Relaxed crystal structures

FeTi6N4 (Cmcm), relaxed in r2SCAN:
{"group": "Cmcm", "cell": {"a": 2.988, "b": 10.114, "c": 15.782}, "sites": [["Fe", "4c", 0, 0.1628, 0.25], ["Ti", "4a", 0, 0, 0], ["Ti", "4c", 0, 0.8439, 0.25], ["Ti", "8f", 0, 0.2757, 0.0812], ["Ti", "8f", 0, 0.4564, 0.6541], ["N", "8f", 0, 0.0925, 0.6209], ["N", "8f", 0, 0.3617, 0.5396]]}

B6AsN4 (P-3), relaxed in r2SCAN:
{"group": "P-3", "cell": {"a": 5.02, "c": 30.905}, "sites": [["As", "6g", 0.2535, 0.8928, 0.1069], ["B", "6g", 0.133, 0.898, 0.0434], ["B", "6g", 0.2044, 0.8128, 0.9904], ["B", "6g", 0.1666, 0.8335, 0.2213], ["B", "2d", "2/3", "1/3", 0.2215], ["N", "6g", 0.8332, 0.1666, 0.2215], ["N", "2d", "1/3", "2/3", 0.2212], ["N", "6g", 0.1667, 0.8333, 0.3329], ["N", "2d", "2/3", "1/3", 0.3329], ["B", "6g", 0.8333, 0.1667, 0.3329], ["B", "2d", "1/3", "2/3", 0.3329], ["B", "6g", 0.1667, 0.8333, 0.4443], ["B", "2d", "2/3", "1/3", 0.4443], ["N", "6g", 0.8333, 0.1667, 0.4443], ["N", "2d", "1/3", "2/3", 0.4443]]}

Be6BN4 (P3m1), relaxed in r2SCAN:
{"group": "P3m1", "cell": {"a": 2.865, "c": 21.069}, "sites": [["N", "1a", 0, 0, 0], ["Be", "1b", "1/3", "2/3", 0.0376], ["N", "1b", "1/3", "2/3", 0.1156], ["Be", "1a", 0, 0, 0.1209], ["Be", "1b", "1/3", "2/3", 0.1954], ["N", "1a", 0, 0, 0.2288], ["Be", "1c", "2/3", "1/3", 0.2677], ["N", "1c", "2/3", "1/3", 0.3457], ["Be", "1a", 0, 0, 0.3502], ["Be", "1c", "2/3", "1/3", 0.4255], ["N", "1a", 0, 0, 0.459], ["Be", "1b", "1/3", "2/3", 0.4978], ["N", "1b", "1/3", "2/3", 0.5758], ["Be", "1a", 0, 0, 0.5802], ["Be", "1b", "1/3", "2/3", 0.6555], ["N", "1a", 0, 0, 0.6891], ["Be", "1c", "2/3", "1/3", 0.7277], ["Be", "1a", 0, 0, 0.8135], ["N", "1c", "2/3", "1/3", 0.8055], ["B", "1c", "2/3", "1/3", 0.8819], ["B", "1a", 0, 0, 0.9101], ["Be", "1c", "2/3", "1/3", 0.964]]}

LiSi6N4 (Cc), relaxed in r2SCANh:
{"group": "Cc", "cell": {"a": 4.846, "b": 44.674, "c": 5.279, "beta": 90.17}, "sites": [["Li", "4a", 0.27, 0.0511, 0.16], ["Li", "4a", 0.7698, 0.0514, 0.8419], ["Si", "4a", 0.2812, 0.0173, 0.6658], ["Si", "4a", 0.7811, 0.017, 0.3403], ["Si", "4a", 0.2772, 0.0859, 0.6656], ["Si", "4a", 0.7775, 0.0853, 0.3331], ["Si", "4a", 0.2816, 0.1191, 0.1649], ["Si", "4a", 0.7781, 0.1193, 0.8332], ["Si", "4a", 0.313, 0.1673, 0.3411], ["Si", "4a", 0.6411, 0.1668, 0.6755], ["Si", "4a", 0.4803, 0.1962, 0.0084], ["Si", "4a", 0.9754, 0.1981, 0.5075], ["Si", "4a", 0.8179, 0.2276, 0.1748], ["Si", "4a", 0.1424, 0.2274, 0.8384], ["N", "4a", 0.6397, 0.0108, 0.6425], ["N", "4a", 0.1398, 0.0104, 0.3645], ["N", "4a", 0.2028, 0.0515, 0.775], ["N", "4a", 0.7038, 0.0509, 0.2264], ["N", "4a", 0.635, 0.0921, 0.6326], ["N", "4a", 0.1339, 0.0923, 0.3646], ["N", "4a", 0.6327, 0.1116, 0.1268], ["N", "4a", 0.1318, 0.113, 0.8679]]}

LiSi6N4 (P1), relaxed in r2SCAN:
{"group": "P1", "cell": {"a": 4.88, "b": 5.317, "c": 21.962, "alpha": 86.5, "beta": 86.93, "gamma": 90.73}, "sites": [["Li", "1a", 0.244, 0.134, 0.104], ["Li", "1a", 0.7447, 0.8161, 0.1047], ["Li", "1a", 0.2953, 0.6857, 0.8958], ["Li", "1a", 0.7965, 0.3692, 0.895], ["Si", "1a", 0.2728, 0.6566, 0.0352], ["Si", "1a", 0.7725, 0.3327, 0.0344], ["Si", "1a", 0.2343, 0.6205, 0.1753], ["Si", "1a", 0.7345, 0.2897, 0.1742], ["Si", "1a", 0.2226, 0.1025, 0.2428], ["Si", "1a", 0.7179, 0.7722, 0.2432], ["Si", "1a", 0.2251, 0.2512, 0.3413], ["Si", "1a", 0.5606, 0.5945, 0.3406], ["Si", "1a", 0.3886, 0.9127, 0.4005], ["Si", "1a", 0.8718, 0.3985, 0.4028], ["Si", "1a", 0.6235, 0.1248, 0.4718], ["Si", "1a", 0.1027, 0.6542, 0.4634], ["Si", "1a", 0.3368, 0.387, 0.5285], ["Si", "1a", 0.8606, 0.8573, 0.5359], ["Si", "1a", 0.5727, 0.6027, 0.5991], ["Si", "1a", 0.0816, 0.1164, 0.5971], ["Si", "1a", 0.3958, 0.9214, 0.6582], ["Si", "1a", 0.7301, 0.264, 0.6594], ["Si", "1a", 0.3412, 0.7261, 0.757], ["Si", "1a", 0.8368, 0.3961, 0.7567], ["Si", "1a", 0.32, 0.2096, 0.8245], ["Si", "1a", 0.8197, 0.8783, 0.8256], ["Si", "1a", 0.2901, 0.1744, 0.9647], ["Si", "1a", 0.7894, 0.8502, 0.9654], ["N", "1a", 0.6337, 0.6364, 0.0218], ["N", "1a", 0.1339, 0.3599, 0.0208], ["N", "1a", 0.1781, 0.7476, 0.1051], ["N", "1a", 0.6786, 0.2011, 0.1038], ["N", "1a", 0.5879, 0.5837, 0.188], ["N", "1a", 0.0867, 0.3171, 0.1885], ["N", "1a", 0.576, 0.0678, 0.2274], ["N", "1a", 0.074, 0.8099, 0.2302], ["N", "1a", 0.6445, 0.1475, 0.978], ["N", "1a", 0.1441, 0.8705, 0.9791], ["N", "1a", 0.2294, 0.3008, 0.8947], ["N", "1a", 0.7294, 0.7537, 0.896], ["N", "1a", 0.6799, 0.1793, 0.8119], ["N", "1a", 0.1788, 0.913, 0.8113], ["N", "1a", 0.6871, 0.6834, 0.7725], ["N", "1a", 0.1866, 0.427, 0.7697]]}
